Relaxed crystal structures

Nb2CAs (P63/mmc), relaxed in PBE:
{"group": "P6_3/mmc", "cell": {"a": 3.336, "c": 11.988}, "sites": [["Nb", "4f", "1/3", "2/3", 0.0942], ["As", "2d", "1/3", "2/3", 0.75], ["C", "2a", 0, 0, 0]]}

NbFeAs (Pnma), relaxed in PBE:
{"group": "Pnma", "cell": {"a": 6.323, "b": 3.751, "c": 7.117}, "sites": [["Nb", "4c", 0.0211, 0.25, 0.6795], ["Fe", "4c", 0.1409, 0.25, 0.062], ["As", "4c", 0.7733, 0.25, 0.1197]]}

NbFeAs (F-43m), relaxed in PBE:
{"group": "F-43m", "cell": {"a": 5.698}, "sites": [["Nb", "4a", 0, 0, 0], ["As", "4b", 0.5, 0.5, 0.5], ["Fe", "4c", 0.25, 0.25, 0.25]]}

NbMnAs (Pnma), relaxed in PBE:
{"group": "Pnma", "cell": {"a": 6.396, "b": 3.646, "c": 7.572}, "sites": [["Nb", "4c", 0.0352, 0.25, 0.668], ["Mn", "4c", 0.1398, 0.25, 0.0606], ["As", "4c", 0.7659, 0.25, 0.1322]]}

Nb2AsN (P63/mmc), relaxed in PBE:
{"group": "P6_3/mmc", "cell": {"a": 3.316, "c": 11.977}, "sites": [["Nb", "4f", "1/3", "2/3", 0.0912], ["As", "2d", "1/3", "2/3", 0.75], ["N", "2a", 0, 0, 0]]}

NbMn2As (Fm-3m), relaxed in PBE:
{"group": "Fm-3m", "cell": {"a": 5.923}, "sites": [["Nb", "4a", 0, 0, 0], ["As", "4b", 0.5, 0.5, 0.5], ["Mn", "8c", 0.25, 0.25, 0.25]]}

NbFeAs (P-62m), relaxed in PBE:
{"group": "P-62m", "cell": {"a": 6.307, "c": 3.735}, "sites": [["Nb", "3g", 0.5855, 0, 0.5], ["Fe", "3f", 0.2466, 0, 0], ["As", "2c", "1/3", "2/3", 0], ["As", "1b", 0, 0, 0.5]]}

NbFeAs (P-62m), no spin, relaxed in PBE:
{"group": "P-62m", "cell": {"a": 6.234, "c": 3.782}, "sites": [["Nb", "3g", 0.5844, 0, 0.5], ["Fe", "3f", 0.2445, 0, 0], ["As", "2c", "1/3", "2/3", 0], ["As", "1b", 0, 0, 0.5]]}

NbBAs (P63/mmc), relaxed in PBE:
{"group": "P6_3/mmc", "cell": {"a": 3.72, "c": 6.783}, "sites": [["Nb", "2a", 0, 0, 0], ["B", "2c", "1/3", "2/3", 0.25], ["As", "2d", "1/3", "2/3", 0.75]]}

NbCrAs (Pnma), relaxed in PBE:
{"group": "Pnma", "cell": {"a": 6.44, "b": 3.666, "c": 7.631}, "sites": [["Nb", "4c", 0.0345, 0.25, 0.6734], ["Cr", "4c", 0.1424, 0.25, 0.0609], ["As", "4c", 0.7653, 0.25, 0.131]]}
